Crystal record: ScHOSe (P21/m)

ScHOSe was derived from LuHOSe (P21/m; itself a constructed crystal) by replacing Lu by Sc.

How was it computed?
VASP relaxed the cell in r2SCAN, with PBE PAW potentials (H, O, Sc_sv, Se), a 520 eV cutoff, Gaussian smearing of 0.02 eV. That geometry also served for the hybrid HSE06 (VASP). A copy was also relaxed with PBEsol (VASP) and the machine-learned potential SevenNet-0.

Computing times, on virtual CPUs of a shared Intel Xeon server
Method | k-points | One run
r2SCAN (VASP) | 5×6×4 | 2.9 min on 1 CPU
PBEsol (VASP) | 5×6×4 | 71 s on 1 CPU
MS2 (VASP) | 5×6×4 | 3.7 min on 1 CPU
HSE06 (VASP) | 3×4×3 | 3.8 min on 8 CPUs
SevenNet-0 | n/a | under 1 s on 1 CPU
One run is the wall time to compute the 8-atom cell from scratch, at fixed geometry with those k-points, plus any analysis of its bands, orbitals and charges, which differs between methods. Semilocal runs correct the energies, forces and stresses of HSE06 (VASP) for a coarse k-mesh, and a single run's time leaves them out.

The HSE06 k-mesh is coarse, which can put its gap about 0.05 eV off.

Where are the atoms?
The crystal is monoclinic, P21/m (No. 11), with a = 5.449 Å, b = 3.756 Å, c = 6.150 Å, β = 113.8°. Its sites are H 2e (0.355, 1/4, 0.109); O 2e (0.170, 1/4, 0.094); Se 2e (0.308, 1/4, 0.638); Sc 2e (0.140, 3/4, 0.272). Sc has 3 O at 2.20 to 2.21 and 4 Se at 2.72 to 2.83 Å; H has 1 O at 0.98 and 3 Se at 2.65 to 2.80 Å.

What does the calculation predict?
Property | Method and value
Band gap (eV) | r2SCAN gives 1.68, HSE06 gives 2.34, PBEsol gives 1.22
Formation energy (eV/atom) | r2SCAN gives −2.014, PBEsol gives −1.881, SevenNet-0 gives −1.880
Volume per atom (Å³) | r2SCAN gives 14.39, PBEsol gives 13.97, SevenNet-0 gives 14.60
Mean static permittivity | PBEsol gives 17.6
Bulk modulus (GPa) | r2SCAN gives 78, PBEsol gives 78, SevenNet-0 gives 82
Harmonic-mean electron mass (m_e) | r2SCAN gives 1.241, HSE06 gives 1.101, PBEsol gives 1.165

In r2SCAN the gap is indirect; the valence edge is mainly Se p; the conduction edge is mainly Sc d.

What is known of its stability?
At 0 K, PBEsol finds no imaginary vibration at the zone centre.